Relaxed structures from a DFT study of these cases:
- the reaction [C5H7O2]* + MoO2Cl2 → Cl* + [C5H7O2]MoO2Cl* at a full inhibitor layer of acetylacetone (enol) (bound by Hacac → C5H7O2* + ½ H2; 3.3 per nm²) on bare Mo(110)
- MoO2Cl2 adsorbed on a full inhibitor layer of acetylacetone (enol) (bound by Hacac → C5H7O2* + ½ H2; 3.3 per nm²), less one molecule per cell, on bare Mo(110)
- the reaction MoO2Cl2 → MoO2Cl* + Cl* at a full inhibitor layer of acetylacetone (enol) (bound by Hacac → C5H7O2* + ½ H2; 3.3 per nm²), less one molecule per cell, on bare Mo(110)
- MoO2Cl2 adsorbed on a full inhibitor layer of acetylacetone (enol) (bound by Hacac → C5H7O2* + ½ H2; 3.3 per nm²) on bare Mo(110)
- the reaction MoO2Cl2 → MoO2Cl* + Cl* at a full inhibitor layer of acetylacetone (enol) (bound by Hacac → C5H7O2* + ½ H2; 3.3 per nm²) on bare Mo(110)
- the reaction MoO2Cl2 → MoOCl2* + O* at a full inhibitor layer of acetylacetone (enol) (bound by Hacac → C5H7O2* + ½ H2; 3.3 per nm²) on bare Mo(110)

They can include metastable forms and reference structures, such as a clean host or a free molecule. Learned potentials proposed many of the starting structures, and made any amorphous part.

A slab (C25Cl2H35Mo89O12, net moment 1.3 μB), relaxed in r2SCAN+rVV10 with the first 44 atoms held:
163
Lattice="12.9631 0 0 -6.1003 11.8623 0 0 0 27.5" pbc="T T F"
Mo 6.482 0 6
Mo 9.15 0.539 6
Mo 11.819 1.078 6
Mo 1.525 1.618 6
Mo 4.194 2.157 6
Mo 6.863 2.696 6
Mo 9.532 3.235 6
Mo -0.762 3.774 6
Mo 1.906 4.314 6
Mo 4.575 4.853 6
Mo 7.244 5.392 6
Mo -3.05 5.931 6
Mo -0.381 6.47 6
Mo 2.288 7.01 6
Mo 4.957 7.549 6
Mo 7.625 8.088 6
Mo -2.669 8.627 6
Mo 0 9.166 6
Mo 2.669 9.706 6
Mo 5.338 10.245 6
Mo -4.957 10.784 6
Mo -2.288 11.323 6
Mo 0 0 8.223
Mo 2.669 0.539 8.223
Mo 5.338 1.078 8.223
Mo 8.007 1.618 8.223
Mo 10.676 2.157 8.223
Mo 0.381 2.696 8.223
Mo 3.05 3.235 8.223
Mo 5.719 3.774 8.223
Mo 8.388 4.314 8.223
Mo -1.906 4.853 8.223
Mo 0.763 5.392 8.223
Mo 3.431 5.931 8.223
Mo 6.1 6.47 8.223
Mo 8.769 7.01 8.223
Mo -1.525 7.549 8.223
Mo 1.144 8.088 8.223
Mo 3.813 8.627 8.223
Mo 6.482 9.166 8.223
Mo -3.813 9.706 8.223
Mo -1.144 10.245 8.223
Mo 1.525 10.784 8.223
Mo 4.194 11.323 8.223
Mo 11.781 1.061 10.44
Mo 6.856 2.671 10.392
Mo -0.747 3.779 10.428
Mo 1.903 4.329 10.44
Mo -3.022 5.92 10.447
Mo 7.654 8.068 10.365
Mo -2.686 8.634 10.389
Mo 0.012 9.184 10.437
Mo 5.365 10.239 10.449
Mo -2.28 11.307 10.432
Mo 6.492 0.002 10.462
Mo 9.155 0.523 10.466
Mo 1.548 1.598 10.468
Mo 4.207 2.159 10.492
Mo 9.515 3.241 10.456
Mo 4.561 4.85 10.531
Mo 7.263 5.396 10.458
Mo -0.357 6.482 10.459
Mo 4.947 7.538 10.483
Mo 2.659 9.697 10.51
Mo -4.959 10.795 10.49
Mo 2.27 6.983 10.553
Mo 0.292 2.652 12.487
Mo -1.569 7.698 12.466
Mo 5.256 1.084 12.594
Mo 10.706 2.224 12.627
Mo 8.346 4.281 12.577
Mo 6.196 6.581 12.611
Mo 3.799 8.707 12.621
Mo 6.522 9.08 12.595
Mo -3.834 9.738 12.6
Mo -1.122 10.282 12.584
Mo 1.489 10.832 12.612
Mo 12.897 0.099 12.69
Mo 2.628 0.544 12.704
Mo 8.075 1.608 12.667
Mo 2.955 3.314 12.746
Mo 5.894 3.711 12.703
Mo -1.864 4.867 12.68
Mo 8.818 6.985 12.698
Mo 4.212 11.211 12.736
Mo 0.67 5.417 12.816
Mo 3.56 5.854 12.758
Mo 1.032 8.045 12.806
O 8.8 0.097 14.093
O 9.509 5.339 14.068
O 0.564 9.705 14.228
O 1.371 0.294 14.346
O 5.397 2.311 14.264
O 5.107 6.238 14.284
O 2.721 7.813 14.285
O 5.708 11.206 14.324
O 0.426 6.683 14.42
Cl 1.199 3.53 14.517
C 5.382 4.86 14.547
C -1.963 7.102 14.529
C 7.675 9.772 14.499
C 4.037 4.194 14.58
C -0.856 6.085 14.613
C 6.205 9.93 14.605
C -4.28 10.857 14.575
C 8.857 1.44 14.686
C 4.12 2.731 14.667
H 10.39 2.993 14.715
C -3.348 6.624 14.71
C 10.252 1.905 14.892
H -1.75 7.99 15.142
H 7.989 8.907 15.072
H 3.348 4.632 15.303
C 0.825 9.78 15.536
H 6.882 1.448 15.586
H 7.266 4.813 15.632
C 2.54 7.956 15.598
H -2.496 11.378 15.626
H 5.77 8.159 15.714
H 4.483 9.366 15.747
H -0.361 11.527 15.703
H 2.679 1.56 15.835
C 6.201 4.675 15.807
C 5.564 9.227 15.769
H -3.014 9.709 15.849
C -3.361 10.739 15.757
C 7.925 1.579 15.858
C 3.641 2.057 15.932
H 7.837 6.759 15.949
C 11.033 1.49 15.975
H -1.733 4.695 16.032
C -0.884 5.375 15.956
C 8.922 6.749 16.035
H 4.382 1.313 16.228
H 6.057 3.67 16.196
H 0.024 4.822 16.169
H 4.112 6.627 16.171
C 1.737 8.95 16.151
O -0.898 2.199 16.31
H 8.042 2.585 16.26
C -0.039 10.691 16.325
H 3.915 11.498 16.368
H 2.474 6.059 16.532
C 3.129 6.941 16.508
H -3.732 7.684 16.506
H 5.877 5.386 16.577
H 8.183 0.87 16.652
H 3.547 2.785 16.74
H 9.211 5.938 16.715
H -0.996 6.139 16.737
H 5.944 9.606 16.724
H -0.933 10.165 16.669
H -3.88 11.029 16.679
C 10.712 0.323 16.839
H 5.534 11.663 17.091
H 1.757 9.01 17.232
H 0.481 11.069 17.205
H 3.186 7.324 17.525
O 1.428 3.521 17.735
H 10.287 0.697 17.777
Mo 0.317 2.23 17.873
O 1.004 0.695 18.167
Cl -1.369 2.758 19.364

A slab (C20Cl2H28Mo89O10), relaxed in r2SCAN+rVV10 with the first 44 atoms held:
149
Lattice="12.9631 0 0 -6.1003 11.8623 0 0 0 22.5" pbc="T T F"
Mo 6.482 0 6
Mo 9.15 0.539 6
Mo 11.819 1.078 6
Mo 1.525 1.618 6
Mo 4.194 2.157 6
Mo 6.863 2.696 6
Mo 9.532 3.235 6
Mo -0.762 3.774 6
Mo 1.906 4.314 6
Mo 4.575 4.853 6
Mo 7.244 5.392 6
Mo -3.05 5.931 6
Mo -0.381 6.47 6
Mo 2.288 7.01 6
Mo 4.957 7.549 6
Mo 7.625 8.088 6
Mo -2.669 8.627 6
Mo 0 9.166 6
Mo 2.669 9.706 6
Mo 5.338 10.245 6
Mo -4.957 10.784 6
Mo -2.288 11.323 6
Mo 0 0 8.223
Mo 2.669 0.539 8.223
Mo 5.338 1.078 8.223
Mo 8.007 1.618 8.223
Mo 10.676 2.157 8.223
Mo 0.381 2.696 8.223
Mo 3.05 3.235 8.223
Mo 5.719 3.774 8.223
Mo 8.388 4.314 8.223
Mo -1.906 4.853 8.223
Mo 0.763 5.392 8.223
Mo 3.431 5.931 8.223
Mo 6.1 6.47 8.223
Mo 8.769 7.01 8.223
Mo -1.525 7.549 8.223
Mo 1.144 8.088 8.223
Mo 3.813 8.627 8.223
Mo 6.482 9.166 8.223
Mo -3.813 9.706 8.223
Mo -1.144 10.245 8.223
Mo 1.525 10.784 8.223
Mo 4.194 11.323 8.223
Mo 9.167 0.528 10.408
Mo 11.821 1.068 10.435
Mo 6.866 2.668 10.424
Mo 1.898 4.337 10.398
Mo 7.623 8.075 10.41
Mo -2.69 8.638 10.384
Mo -2.287 11.323 10.437
Mo 1.551 1.613 10.463
Mo 4.215 2.151 10.502
Mo 9.524 3.265 10.453
Mo -0.75 3.768 10.455
Mo 4.584 4.853 10.517
Mo 7.251 5.381 10.453
Mo -3.047 5.93 10.461
Mo -0.385 6.464 10.474
Mo 2.286 7.002 10.462
Mo 4.972 7.538 10.482
Mo -0.03 9.176 10.457
Mo 2.667 9.695 10.494
Mo 5.346 10.244 10.476
Mo -4.964 10.799 10.502
Mo 0.395 11.859 10.472
Mo 0.027 0.072 12.63
Mo 5.255 1.078 12.633
Mo 10.701 2.109 12.574
Mo 0.399 2.785 12.588
Mo 2.906 3.273 12.644
Mo 8.349 4.293 12.602
Mo 8.785 6.934 12.639
Mo -1.646 7.632 12.558
Mo -3.769 9.73 12.561
Mo 1.534 10.829 12.573
Mo 2.623 0.563 12.723
Mo 8.069 1.609 12.654
Mo 5.879 3.748 12.726
Mo 0.738 5.441 12.686
Mo 3.434 5.912 12.684
Mo 6.139 6.524 12.681
Mo 1.065 8.072 12.671
Mo 3.691 8.64 12.688
Mo 6.511 9.077 12.692
Mo -1.109 10.273 12.682
Mo 4.226 11.347 12.673
Mo -1.739 4.844 12.788
O 0.526 9.625 13.95
O 8.787 0.021 14.132
O 9.593 5.426 14.081
O 5.859 10.82 14.064
O -1.39 3.129 14.192
O 5.159 2.423 14.256
O 4.878 6.408 14.265
O 1.459 0.212 14.393
O 0.678 6.66 14.375
C 3.804 4.343 14.474
C 5.154 5.028 14.522
C 7.918 9.677 14.526
C 3.867 2.88 14.615
C -0.611 6 14.648
C -4.1 10.807 14.579
C 10.761 2.082 14.698
C 9.314 2.313 14.653
C -3.08 6.692 14.667
C -1.659 7.05 14.668
O 3.335 9.189 14.669
C 6.46 9.732 14.732
C 8.374 1.204 14.759
H 8.927 3.247 15.071
H 3.076 4.811 15.148
Mo 1.862 8.347 15.134
H 8.301 8.828 15.071
H -1.435 7.87 15.359
H -2.184 11.335 15.46
H 6.628 0.296 15.588
H -0.528 1.064 15.567
H -2.682 9.682 15.728
C -3.052 10.705 15.663
C 11.394 1.298 15.797
H 0.324 4.425 15.821
C 5.907 4.873 15.824
H 6.91 5.291 15.752
H 8.02 6.927 15.771
C 7.408 1.005 15.875
H 3.286 1.227 15.879
C 3.319 2.308 15.888
C -0.449 5.191 15.916
C 9.097 6.901 15.937
H 10.853 0.366 15.967
H 2.304 2.673 16.046
H 6.94 1.95 16.145
H 6 3.819 16.082
H 4.835 9.415 16.098
C 5.918 9.363 16.074
H -1.39 4.697 16.16
H 6.207 8.34 16.319
H -3.561 7.819 16.439
H 5.36 5.388 16.622
H 9.321 6.073 16.621
H -3.47 10.983 16.64
H 11.364 1.884 16.725
H 3.938 2.635 16.733
H -0.18 5.867 16.737
Cl 2.791 6.852 16.653
H 7.925 0.602 16.754
Cl 0.402 9.103 16.826
H 6.327 10.03 16.843

A slab (C20Cl2H28Mo89O10), relaxed in r2SCAN+rVV10 with the first 44 atoms held:
149
Lattice="12.9631 0 0 -6.1003 11.8623 0 0 0 22.5" pbc="T T F"
Mo 6.482 0 6
Mo 9.15 0.539 6
Mo 11.819 1.078 6
Mo 1.525 1.618 6
Mo 4.194 2.157 6
Mo 6.863 2.696 6
Mo 9.532 3.235 6
Mo -0.762 3.774 6
Mo 1.906 4.314 6
Mo 4.575 4.853 6
Mo 7.244 5.392 6
Mo -3.05 5.931 6
Mo -0.381 6.47 6
Mo 2.288 7.01 6
Mo 4.957 7.549 6
Mo 7.625 8.088 6
Mo -2.669 8.627 6
Mo 0 9.166 6
Mo 2.669 9.706 6
Mo 5.338 10.245 6
Mo -4.957 10.784 6
Mo -2.288 11.323 6
Mo 0 0 8.223
Mo 2.669 0.539 8.223
Mo 5.338 1.078 8.223
Mo 8.007 1.618 8.223
Mo 10.676 2.157 8.223
Mo 0.381 2.696 8.223
Mo 3.05 3.235 8.223
Mo 5.719 3.774 8.223
Mo 8.388 4.314 8.223
Mo -1.906 4.853 8.223
Mo 0.763 5.392 8.223
Mo 3.431 5.931 8.223
Mo 6.1 6.47 8.223
Mo 8.769 7.01 8.223
Mo -1.525 7.549 8.223
Mo 1.144 8.088 8.223
Mo 3.813 8.627 8.223
Mo 6.482 9.166 8.223
Mo -3.813 9.706 8.223
Mo -1.144 10.245 8.223
Mo 1.525 10.784 8.223
Mo 4.194 11.323 8.223
Mo 9.153 0.506 10.421
Mo 11.819 1.068 10.431
Mo 6.871 2.657 10.41
Mo 1.903 4.348 10.417
Mo 7.63 8.075 10.402
Mo -2.695 8.632 10.392
Mo -0.019 9.177 10.439
Mo 5.359 10.251 10.434
Mo -2.304 11.324 10.437
Mo 1.548 1.617 10.456
Mo 4.221 2.157 10.487
Mo 9.519 3.264 10.451
Mo -0.749 3.772 10.451
Mo 4.586 4.841 10.514
Mo 7.251 5.384 10.467
Mo -3.043 5.932 10.466
Mo -0.374 6.474 10.477
Mo 2.282 7.003 10.495
Mo 4.956 7.534 10.488
Mo 2.658 9.693 10.498
Mo -4.961 10.801 10.504
Mo 0.394 11.851 10.466
Mo -1.556 7.643 12.542
Mo 0.047 0.07 12.633
Mo 5.26 1.074 12.607
Mo 10.705 2.096 12.553
Mo 0.391 2.792 12.593
Mo 2.913 3.259 12.645
Mo 8.342 4.27 12.602
Mo 3.79 8.657 12.576
Mo 6.482 9.075 12.647
Mo -3.8 9.709 12.602
Mo -1.152 10.265 12.6
Mo 1.516 10.807 12.621
Mo 2.613 0.615 12.694
Mo 8.079 1.613 12.663
Mo 5.887 3.717 12.745
Mo 0.71 5.455 12.686
Mo 3.506 5.869 12.742
Mo 6.164 6.535 12.66
Mo 8.796 6.959 12.686
Mo 4.194 11.275 12.673
Mo -1.746 4.847 12.788
Mo 1.045 8.102 12.759
O 2.743 7.592 13.982
O 8.807 0.007 14.14
O -1.353 3.108 14.144
O 9.55 5.388 14.053
O 5.818 10.872 14.051
O 5.215 2.328 14.267
O 5.001 6.24 14.301
O 1.472 0.084 14.35
C 3.827 4.214 14.523
O 0.592 6.518 14.514
C 9.367 2.297 14.641
C 3.905 2.743 14.602
C 5.201 4.854 14.561
C -1.747 7.009 14.644
Cl 0.3 9.843 14.635
C -4.179 10.644 14.62
C 10.811 2.053 14.669
C -0.735 5.917 14.682
C -3.183 6.656 14.692
C 7.755 9.612 14.674
C 6.316 9.737 14.7
C 8.414 1.204 14.763
H 8.996 3.235 15.064
H 3.117 4.618 15.247
H 8.065 8.732 15.217
H -1.504 7.842 15.318
H -2.245 11.114 15.471
H -0.468 1.055 15.552
H 4.418 9.298 15.555
H 6.579 0.515 15.651
C -3.145 10.55 15.715
H 3.42 1.043 15.835
C 11.456 1.299 15.783
H 6.995 4.968 15.769
Mo 1.987 7.413 15.823
C 5.475 9.22 15.814
H -2.84 9.512 15.84
C 7.491 1.045 15.922
C 3.354 2.123 15.853
H 0.05 4.298 15.912
C 5.951 4.671 15.864
C -0.715 5.076 15.94
H 7.956 6.741 15.873
H 10.913 0.375 15.982
H 2.305 2.395 15.975
C 9.04 6.759 16
H 5.692 8.169 16.006
H -1.684 4.6 16.087
H 5.922 3.629 16.174
H 7.22 2.027 16.307
H -3.651 7.677 16.521
O 2.317 8.9 16.502
H 5.476 5.281 16.643
H 7.995 0.484 16.718
H 11.433 1.911 16.694
H 3.912 2.495 16.721
H 9.322 5.924 16.654
H 5.641 9.792 16.736
H -3.551 10.91 16.67
H -0.522 5.731 16.8
Cl 2.487 5.783 17.337

A slab (C20Cl2H28Mo89O10, net moment 0.8 μB), relaxed in r2SCAN+rVV10 with the first 44 atoms held:
149
Lattice="12.9631 0 0 -6.1003 11.8623 0 0 0 22.5" pbc="T T F"
Mo 6.482 0 6
Mo 9.15 0.539 6
Mo 11.819 1.078 6
Mo 1.525 1.618 6
Mo 4.194 2.157 6
Mo 6.863 2.696 6
Mo 9.532 3.235 6
Mo -0.762 3.774 6
Mo 1.906 4.314 6
Mo 4.575 4.853 6
Mo 7.244 5.392 6
Mo -3.05 5.931 6
Mo -0.381 6.47 6
Mo 2.288 7.01 6
Mo 4.957 7.549 6
Mo 7.625 8.088 6
Mo -2.669 8.627 6
Mo 0 9.166 6
Mo 2.669 9.706 6
Mo 5.338 10.245 6
Mo -4.957 10.784 6
Mo -2.288 11.323 6
Mo 0 0 8.223
Mo 2.669 0.539 8.223
Mo 5.338 1.078 8.223
Mo 8.007 1.618 8.223
Mo 10.676 2.157 8.223
Mo 0.381 2.696 8.223
Mo 3.05 3.235 8.223
Mo 5.719 3.774 8.223
Mo 8.388 4.314 8.223
Mo -1.906 4.853 8.223
Mo 0.763 5.392 8.223
Mo 3.431 5.931 8.223
Mo 6.1 6.47 8.223
Mo 8.769 7.01 8.223
Mo -1.525 7.549 8.223
Mo 1.144 8.088 8.223
Mo 3.813 8.627 8.223
Mo 6.482 9.166 8.223
Mo -3.813 9.706 8.223
Mo -1.144 10.245 8.223
Mo 1.525 10.784 8.223
Mo 4.194 11.323 8.223
Mo 9.167 0.528 10.408
Mo 11.821 1.068 10.435
Mo 6.865 2.669 10.424
Mo 1.895 4.335 10.395
Mo 7.626 8.076 10.409
Mo -2.689 8.637 10.384
Mo -2.287 11.323 10.436
Mo 1.552 1.612 10.463
Mo 4.215 2.151 10.502
Mo 9.523 3.265 10.452
Mo -0.748 3.769 10.457
Mo 4.581 4.856 10.518
Mo 7.25 5.381 10.453
Mo -3.047 5.93 10.464
Mo -0.384 6.464 10.475
Mo 2.287 7.002 10.462
Mo 4.974 7.54 10.481
Mo -0.03 9.177 10.458
Mo 2.669 9.695 10.496
Mo 5.346 10.242 10.478
Mo -4.964 10.8 10.503
Mo 0.394 11.859 10.47
Mo 0.023 0.073 12.629
Mo 5.255 1.082 12.636
Mo 10.699 2.108 12.574
Mo 0.398 2.788 12.589
Mo 2.9 3.269 12.641
Mo 8.35 4.291 12.605
Mo 8.786 6.931 12.637
Mo -1.644 7.631 12.56
Mo -3.766 9.728 12.558
Mo 1.531 10.832 12.573
Mo 2.624 0.563 12.723
Mo 8.065 1.61 12.654
Mo 5.883 3.749 12.73
Mo 0.743 5.449 12.698
Mo 3.438 5.904 12.665
Mo 6.142 6.529 12.676
Mo 1.07 8.072 12.671
Mo 3.691 8.65 12.704
Mo 6.512 9.076 12.691
Mo -1.104 10.27 12.677
Mo 4.225 11.349 12.677
Mo -1.736 4.845 12.786
O 0.539 9.629 13.954
O 8.78 0.025 14.13
O 9.593 5.424 14.08
O 5.86 10.823 14.068
O -1.394 3.132 14.19
O 4.867 6.411 14.25
O 5.156 2.426 14.258
O 1.459 0.213 14.391
O 0.676 6.672 14.39
C 3.796 4.344 14.472
C 5.145 5.032 14.512
C 7.919 9.677 14.521
C 3.864 2.882 14.615
C -4.1 10.808 14.575
C 10.756 2.085 14.697
C 9.309 2.316 14.652
C -0.604 6.002 14.65
C -3.076 6.687 14.669
C -1.658 7.045 14.669
O 3.339 9.212 14.656
C 6.462 9.734 14.731
C 8.368 1.208 14.758
H 8.921 3.251 15.07
H 3.067 4.812 15.145
H 8.303 8.828 15.064
Mo 1.859 8.374 15.17
H -1.435 7.871 15.353
H -2.185 11.337 15.461
H 6.627 0.294 15.59
H -0.533 1.068 15.567
H 6.896 5.312 15.746
H -2.68 9.682 15.722
C -3.052 10.705 15.661
C 11.389 1.302 15.798
H 0.329 4.423 15.818
C 5.897 4.883 15.817
H 8.021 6.93 15.766
C 7.404 1.007 15.875
H 3.294 1.229 15.883
C 3.315 2.31 15.888
C -0.443 5.189 15.917
C 9.097 6.901 15.935
H 10.848 0.37 15.967
H 2.294 2.664 16.039
H 6.932 1.949 16.146
H 6.001 3.831 16.074
H 4.837 9.389 16.091
C 5.92 9.357 16.071
H -1.384 4.695 16.162
H 6.228 8.34 16.318
H -3.558 7.817 16.438
H 5.344 5.393 16.614
H 9.315 6.072 16.62
H -3.472 10.978 16.637
H 11.359 1.888 16.725
H 3.926 2.647 16.735
H -0.172 5.864 16.737
Cl 2.826 6.892 16.675
H 7.925 0.607 16.754
Cl 0.336 9.066 16.841
H 6.317 10.032 16.84

A slab (C20Cl2H28Mo89O10, net moment 1.9 μB), relaxed in r2SCAN+rVV10 with the first 44 atoms held:
149
Lattice="12.9631 0 0 -6.1003 11.8623 0 0 0 22.5" pbc="T T F"
Mo 6.482 0 6
Mo 9.15 0.539 6
Mo 11.819 1.078 6
Mo 1.525 1.618 6
Mo 4.194 2.157 6
Mo 6.863 2.696 6
Mo 9.532 3.235 6
Mo -0.762 3.774 6
Mo 1.906 4.314 6
Mo 4.575 4.853 6
Mo 7.244 5.392 6
Mo -3.05 5.931 6
Mo -0.381 6.47 6
Mo 2.288 7.01 6
Mo 4.957 7.549 6
Mo 7.625 8.088 6
Mo -2.669 8.627 6
Mo 0 9.166 6
Mo 2.669 9.706 6
Mo 5.338 10.245 6
Mo -4.957 10.784 6
Mo -2.288 11.323 6
Mo 0 0 8.223
Mo 2.669 0.539 8.223
Mo 5.338 1.078 8.223
Mo 8.007 1.618 8.223
Mo 10.676 2.157 8.223
Mo 0.381 2.696 8.223
Mo 3.05 3.235 8.223
Mo 5.719 3.774 8.223
Mo 8.388 4.314 8.223
Mo -1.906 4.853 8.223
Mo 0.763 5.392 8.223
Mo 3.431 5.931 8.223
Mo 6.1 6.47 8.223
Mo 8.769 7.01 8.223
Mo -1.525 7.549 8.223
Mo 1.144 8.088 8.223
Mo 3.813 8.627 8.223
Mo 6.482 9.166 8.223
Mo -3.813 9.706 8.223
Mo -1.144 10.245 8.223
Mo 1.525 10.784 8.223
Mo 4.194 11.323 8.223
Mo 9.152 0.507 10.418
Mo 11.819 1.068 10.43
Mo 6.872 2.658 10.41
Mo 1.902 4.347 10.416
Mo 7.63 8.076 10.404
Mo -2.695 8.633 10.393
Mo -0.019 9.176 10.443
Mo 5.36 10.253 10.431
Mo -2.304 11.322 10.441
Mo 1.549 1.615 10.455
Mo 4.222 2.156 10.486
Mo 9.519 3.265 10.45
Mo -0.747 3.771 10.451
Mo 4.588 4.842 10.513
Mo 7.251 5.385 10.467
Mo -3.043 5.932 10.467
Mo -0.374 6.472 10.479
Mo 2.28 7 10.499
Mo 4.955 7.535 10.486
Mo 2.657 9.692 10.498
Mo -4.962 10.8 10.505
Mo 0.394 11.851 10.466
Mo 10.706 2.096 12.55
Mo -1.551 7.642 12.548
Mo 0.047 0.07 12.635
Mo 5.26 1.073 12.608
Mo 0.391 2.79 12.592
Mo 2.916 3.256 12.641
Mo 8.345 4.272 12.604
Mo 3.789 8.657 12.566
Mo 6.476 9.074 12.645
Mo -3.803 9.708 12.609
Mo -1.153 10.266 12.602
Mo 1.519 10.811 12.617
Mo 2.615 0.614 12.693
Mo 8.079 1.614 12.662
Mo 5.89 3.718 12.747
Mo 0.716 5.452 12.697
Mo 3.514 5.857 12.73
Mo 6.165 6.533 12.663
Mo 8.794 6.959 12.683
Mo 4.192 11.277 12.669
Mo -1.738 4.848 12.785
Mo 1.022 8.104 12.767
O 2.755 7.6 13.979
O 8.809 0.014 14.139
O -1.35 3.108 14.138
O 9.563 5.394 14.05
O 5.807 10.881 14.051
O 1.468 0.071 14.344
O 5.219 2.326 14.267
O 4.995 6.238 14.306
C 3.824 4.208 14.519
O 0.609 6.507 14.522
C 9.37 2.304 14.637
C 3.908 2.736 14.599
C 5.197 4.851 14.564
C -1.727 7.01 14.649
Cl 0.336 9.853 14.641
C -4.195 10.629 14.627
C 10.813 2.056 14.666
C -0.713 5.916 14.691
C -3.163 6.659 14.687
C 7.73 9.608 14.689
C 6.292 9.738 14.697
C 8.416 1.211 14.763
H 9 3.242 15.061
H 3.114 4.605 15.248
H 8.034 8.726 15.232
H -1.491 7.843 15.324
H 4.379 9.326 15.534
H -2.255 11.095 15.467
H -0.468 1.058 15.552
H 6.583 0.525 15.658
C -3.158 10.538 15.72
H 3.42 1.033 15.825
C 11.457 1.306 15.783
C 3.355 2.113 15.847
H 6.973 4.992 15.793
C 5.434 9.229 15.806
C 7.497 1.053 15.925
H 0.034 4.278 15.919
C 5.935 4.67 15.873
C -0.72 5.065 15.94
H 7.968 6.74 15.857
Mo 2.092 7.366 15.858
H -2.859 9.499 15.853
H 10.911 0.385 15.987
H 2.308 2.389 15.972
C 9.051 6.764 15.991
H 5.637 8.175 15.999
H -1.699 4.605 16.07
H 5.927 3.625 16.171
H 7.23 2.035 16.312
H -3.647 7.682 16.514
H 9.332 5.931 16.647
H 8.003 0.492 16.72
H 11.437 1.922 16.69
H 3.913 2.482 16.716
H 5.436 5.258 16.654
H 5.595 9.798 16.73
H -3.557 10.909 16.673
H -0.525 5.707 16.808
O 2.154 8.74 16.813
Cl 2.34 5.595 17.342

A slab (C20Cl2H28Mo89O10), relaxed in r2SCAN+rVV10 with the first 44 atoms held:
149
Lattice="12.9631 0 0 -6.1003 11.8623 0 0 0 22.5" pbc="T T F"
Mo 6.482 0 6
Mo 9.15 0.539 6
Mo 11.819 1.078 6
Mo 1.525 1.618 6
Mo 4.194 2.157 6
Mo 6.863 2.696 6
Mo 9.532 3.235 6
Mo -0.762 3.774 6
Mo 1.906 4.314 6
Mo 4.575 4.853 6
Mo 7.244 5.392 6
Mo -3.05 5.931 6
Mo -0.381 6.47 6
Mo 2.288 7.01 6
Mo 4.957 7.549 6
Mo 7.625 8.088 6
Mo -2.669 8.627 6
Mo 0 9.166 6
Mo 2.669 9.706 6
Mo 5.338 10.245 6
Mo -4.957 10.784 6
Mo -2.288 11.323 6
Mo 0 0 8.223
Mo 2.669 0.539 8.223
Mo 5.338 1.078 8.223
Mo 8.007 1.618 8.223
Mo 10.676 2.157 8.223
Mo 0.381 2.696 8.223
Mo 3.05 3.235 8.223
Mo 5.719 3.774 8.223
Mo 8.388 4.314 8.223
Mo -1.906 4.853 8.223
Mo 0.763 5.392 8.223
Mo 3.431 5.931 8.223
Mo 6.1 6.47 8.223
Mo 8.769 7.01 8.223
Mo -1.525 7.549 8.223
Mo 1.144 8.088 8.223
Mo 3.813 8.627 8.223
Mo 6.482 9.166 8.223
Mo -3.813 9.706 8.223
Mo -1.144 10.245 8.223
Mo 1.525 10.784 8.223
Mo 4.194 11.323 8.223
Mo 9.154 0.508 10.449
Mo 11.811 1.057 10.434
Mo 1.558 1.621 10.449
Mo 6.854 2.675 10.44
Mo 9.521 3.252 10.448
Mo -0.754 3.76 10.437
Mo 1.893 4.34 10.383
Mo 7.269 5.38 10.433
Mo 4.994 7.548 10.448
Mo 7.633 8.072 10.411
Mo -2.695 8.628 10.369
Mo -2.259 11.341 10.438
Mo 6.511 0.006 10.479
Mo 4.204 2.175 10.498
Mo 4.587 4.869 10.5
Mo -3.034 5.942 10.476
Mo -0.387 6.488 10.5
Mo 2.274 7.004 10.471
Mo -0.008 9.162 10.474
Mo 2.674 9.696 10.527
Mo 5.345 10.244 10.49
Mo -4.964 10.804 10.481
Mo -1.212 10.205 12.542
Mo 0.009 0.074 12.598
Mo 10.697 2.099 12.571
Mo 0.409 2.778 12.566
Mo 8.375 4.32 12.594
Mo 3.486 5.91 12.593
Mo 8.818 6.934 12.622
Mo 3.703 8.614 12.592
Mo -3.801 9.757 12.55
Mo 2.593 0.561 12.729
Mo 5.281 1.166 12.689
Mo 8.069 1.673 12.688
Mo 2.913 3.292 12.651
Mo 5.863 3.782 12.715
Mo 0.748 5.425 12.666
Mo 6.164 6.49 12.674
Mo -1.614 7.701 12.669
Mo 6.574 9.083 12.665
Mo 1.416 10.875 12.688
Mo -1.686 4.836 12.766
Mo 1.128 8.103 12.843
Mo 4.198 11.293 12.829
O -1.297 3.121 14.142
O 9.675 5.463 14.067
O 5.911 10.843 14.064
O 8.688 0.19 14.247
O 4.836 6.568 14.208
O 5.129 2.575 14.293
O 0.778 6.483 14.347
O 3.738 9.722 14.334
O 1.389 0.287 14.383
C 3.763 4.493 14.467
C 5.112 5.197 14.495
C 7.939 9.72 14.493
Cl -0.385 11.336 14.486
C 9.39 2.462 14.581
C 3.838 3.039 14.642
C -0.509 5.907 14.621
C -2.94 6.731 14.632
C -4.129 10.905 14.591
C 10.81 2.128 14.68
C -1.507 7.005 14.715
C 6.489 9.737 14.712
C 8.364 1.443 14.803
H 9.081 3.444 14.954
H 8.365 8.895 15.04
H 3.03 4.98 15.121
Mo 2.288 8.842 15.107
H -1.254 7.771 15.456
H 12.412 1.048 15.598
H 0.332 4.246 15.749
H 8.127 7.042 15.666
C 11.384 1.346 15.81
C 5.846 5.067 15.811
H 6.808 5.577 15.778
O 2.801 7.398 15.795
C -3.25 10.827 15.817
H -2.469 11.579 15.836
H 3.121 1.41 15.866
C 3.28 2.479 15.913
C -0.376 5.066 15.877
C 9.198 6.994 15.869
H 5.181 8.47 15.901
H -2.747 9.86 15.857
H 10.785 0.453 15.992
H 6.539 1.19 15.983
H 6.021 4.018 16.043
C 5.905 9.275 16.019
C 7.581 1.475 16.08
H 2.314 2.943 16.12
H -1.341 4.643 16.162
H -3.451 7.91 16.366
H 7.621 2.488 16.482
H 5.411 10.109 16.523
H 5.235 5.514 16.606
H 9.374 6.168 16.569
H 11.375 1.955 16.723
H 3.956 2.703 16.748
H -0.023 5.719 16.684
H 6.71 8.923 16.666
H -3.869 10.945 16.715
H 8.054 0.805 16.807
Cl 0.889 9.689 16.762
